Relaxed surfaces of GeI2 (Fd-3m)

Miller indices refer to the conventional cell with roughly a = 12.1 Å. A slab's termination, or an adsorbate's site, needn't be the most stable one. Unless it was free, the lattice is the bulk crystal's, which may come from another functional.

A (111) slab (16 Ge and 32 I atoms), relaxed in r2SCAN:
48
Lattice="8.5881 0 0 0 14.875 0 0 0 28.3043" pbc="T T F"
Ge 2.147 6.127 7.382
I 0.078 7.359 8.653
I 4.216 7.359 8.653
I 2.147 3.748 8.767
I 2.147 11.196 8.826
I 6.441 3.641 8.905
I 6.441 11.201 8.868
I 4.336 14.863 8.914
I 8.546 14.863 8.914
Ge 4.397 12.448 10.44
Ge 8.485 12.448 10.44
Ge 6.441 1.073 10.466
Ge 2.147 8.811 10.702
Ge 4.371 4.863 10.752
Ge 8.511 4.863 10.752
I 6.441 6.23 12.236
I 2.147 6.214 12.318
I 0.066 9.851 12.331
I 4.228 9.851 12.331
I 6.441 13.576 12.312
I 0.014 2.585 12.429
I 4.28 2.585 12.429
I 2.147 13.584 12.486
Ge 2.147 11.265 14.021
Ge 6.441 3.61 14.284
I 6.441 1.291 15.819
I 4.308 12.29 15.875
I 8.574 12.29 15.875
I 2.147 1.299 15.993
I 4.36 5.024 15.973
I 8.522 5.024 15.973
I 6.441 8.661 15.986
I 2.147 8.645 16.069
Ge 6.441 6.064 17.602
Ge 0.077 10.012 17.552
Ge 4.217 10.012 17.552
Ge 2.147 13.802 17.838
Ge 0.103 2.427 17.864
Ge 4.191 2.427 17.864
I 0.042 0.012 19.391
I 4.252 0.012 19.391
I 2.147 3.674 19.437
I 2.147 11.234 19.399
I 6.441 3.679 19.479
I 6.441 11.127 19.537
I 4.372 7.516 19.651
I 8.51 7.516 19.651
Ge 6.441 8.748 20.923

A (111) slab (8 Ge and 16 I atoms), relaxed in r2SCAN with the first 12 atoms held:
24
Lattice="8.5881 0 0 -4.294 7.4375 0 0 0 26.5412" pbc="T T F"
I 0.025 2.493 10.626
I 4.27 2.493 10.626
I -2.147 6.198 10.606
I 2.147 6.17 10.626
Ge 2.147 3.719 12.389
I 6.441 1.24 14.172
I 2.147 1.268 14.152
I 0.025 4.944 14.152
I 4.27 4.944 14.152
Ge 0 2.479 15.895
Ge 4.294 2.479 15.895
Ge 2.147 6.198 15.895
I 2.147 3.719 7.063
I -2.147 3.756 7.144
I -4.262 7.419 7.144
I -0.032 7.419 7.144
Ge 2.147 1.131 8.667
Ge -0.094 5.013 8.667
Ge 4.388 5.013 8.667
I 2.147 3.719 17.668
I 4.372 0.045 17.96
I 8.51 0.045 17.96
I 6.441 3.628 17.96
Ge 6.441 1.24 19.282

A (100) slab (8 Ge and 16 I atoms), relaxed in r2SCAN:
24
Lattice="8.5881 0 0 0 8.5881 0 0 0 23.4237" pbc="T T F"
I 0.093 0 7.112
I 4.201 0 7.112
I 4.38 4.294 7.184
I 8.502 4.294 7.184
Ge 2.147 1.972 7.285
Ge 2.147 6.616 7.285
I 2.147 2.085 10.032
Ge 4.443 4.294 9.965
Ge 8.439 4.294 9.965
I 2.147 6.503 10.032
I 6.441 2.198 10.113
I 6.441 6.39 10.113
I 4.345 4.294 13.311
I 8.537 4.294 13.311
I 0.062 0 13.392
I 4.232 0 13.392
Ge 6.441 2.296 13.459
Ge 6.441 6.292 13.459
Ge 0.175 0 16.139
Ge 4.119 0 16.139
I 6.441 2.233 16.24
I 6.441 6.355 16.24
I 2.147 2.054 16.312
I 2.147 6.534 16.312

A (110) slab (12 Ge and 24 I atoms), relaxed in r2SCAN:
36
Lattice="8.5881 0 0 0 12.1454 0 0 0 27.1621" pbc="T T F"
I 6.441 5.913 7.024
I 2.147 6.139 7.138
Ge 6.441 3.178 7.381
I 4.39 2.948 9.154
I 8.492 2.948 9.154
Ge 0.165 6.275 9.194
Ge 4.129 6.275 9.194
I 0.032 9.056 9.267
I 4.262 9.056 9.267
I 2.147 6.021 11.299
Ge 2.147 9.213 11.276
I 2.147 12.053 11.335
I 6.441 6.012 11.433
I 6.441 12.02 11.524
Ge 6.441 3.22 11.562
I 4.348 3.117 13.581
I 8.534 3.117 13.581
I 0.015 9.121 13.581
I 4.279 9.121 13.581
Ge 4.39 11.932 13.581
Ge 8.492 11.932 13.581
Ge 6.441 3.22 15.6
I 6.441 12.02 15.638
I 6.441 6.012 15.729
I 2.147 12.053 15.828
I 2.147 6.021 15.863
Ge 2.147 9.213 15.886
I 0.032 9.056 17.895
I 4.262 9.056 17.895
I 4.39 2.948 18.008
I 8.492 2.948 18.008
Ge 0.165 6.275 17.968
Ge 4.129 6.275 17.968
Ge 6.441 3.178 19.781
I 2.147 6.139 20.025
I 6.441 5.913 20.138

A (221) slab (24 Ge and 48 I atoms), relaxed in r2SCAN:
72
Lattice="8.5881 0 0 0 25.7642 0 0 0 26.4254" pbc="T T F"
I 6.422 12.231 7.07
I 2.12 12.274 7.056
Ge 0.087 5.602 7.383
I 4.458 2.621 8.111
I 0.137 2.999 8.098
I 4.314 15.69 8.191
I 8.534 15.703 8.194
Ge 2.053 9.214 8.363
Ge 2.138 22.003 8.369
I 6.52 6.353 8.798
Ge 4.352 12.954 8.901
Ge 8.5 12.955 8.922
I 2.15 19.339 9.077
I 2.077 6.423 9.152
I 6.478 19.227 9.171
Ge 6.296 3.422 9.792
I 0.073 22.833 9.927
I 4.206 22.841 9.932
I 4.141 9.792 9.991
Ge 6.437 16.265 9.992
I 0.033 9.904 10.066
I 6.419 13.529 11.076
I 6.6 0.735 11.154
I 2.163 0.76 11.225
I 2.117 13.496 11.24
Ge 8.423 19.916 11.186
Ge 4.283 19.993 11.332
I 4.398 4.324 12.202
Ge 2.099 10.896 12.196
I 8.551 17.244 12.295
I 4.264 17.259 12.324
I 0.039 4.28 12.356
Ge 2.178 23.767 12.384
I 6.432 20.854 13.046
Ge 8.581 1.449 13.127
I 6.508 7.832 13.234
I 2.214 20.795 13.191
Ge 4.287 1.414 13.298
I 2.138 7.773 13.379
Ge 6.472 4.86 14.041
I 4.257 11.383 14.13
I 8.558 11.368 14.102
I 4.333 24.347 14.07
Ge 6.393 17.731 14.229
I 0.104 24.303 14.223
Ge 8.577 8.634 15.093
I 6.457 2.103 15.2
Ge 4.129 8.711 15.239
I 6.411 15.131 15.185
I 2.306 2.127 15.272
I 2.125 15.098 15.35
Ge 2.143 12.362 16.434
I 4.327 18.723 16.359
I 8.435 18.835 16.435
I 4.367 5.794 16.498
I 8.501 5.786 16.493
Ge 2.002 25.205 16.634
I 6.444 9.288 17.349
I 2.184 9.4 17.254
I 6.371 22.204 17.273
Ge 0.058 15.673 17.525
Ge 4.206 15.672 17.503
I 2.226 22.274 17.627
Ge 6.432 6.624 18.057
Ge 6.347 19.413 18.062
I 0.02 12.937 18.235
I 4.24 12.924 18.232
I 0.164 0.242 18.315
I 4.431 25.628 18.327
Ge 4.381 23.025 19.043
I 2.128 16.396 19.355
I 6.414 16.353 19.37
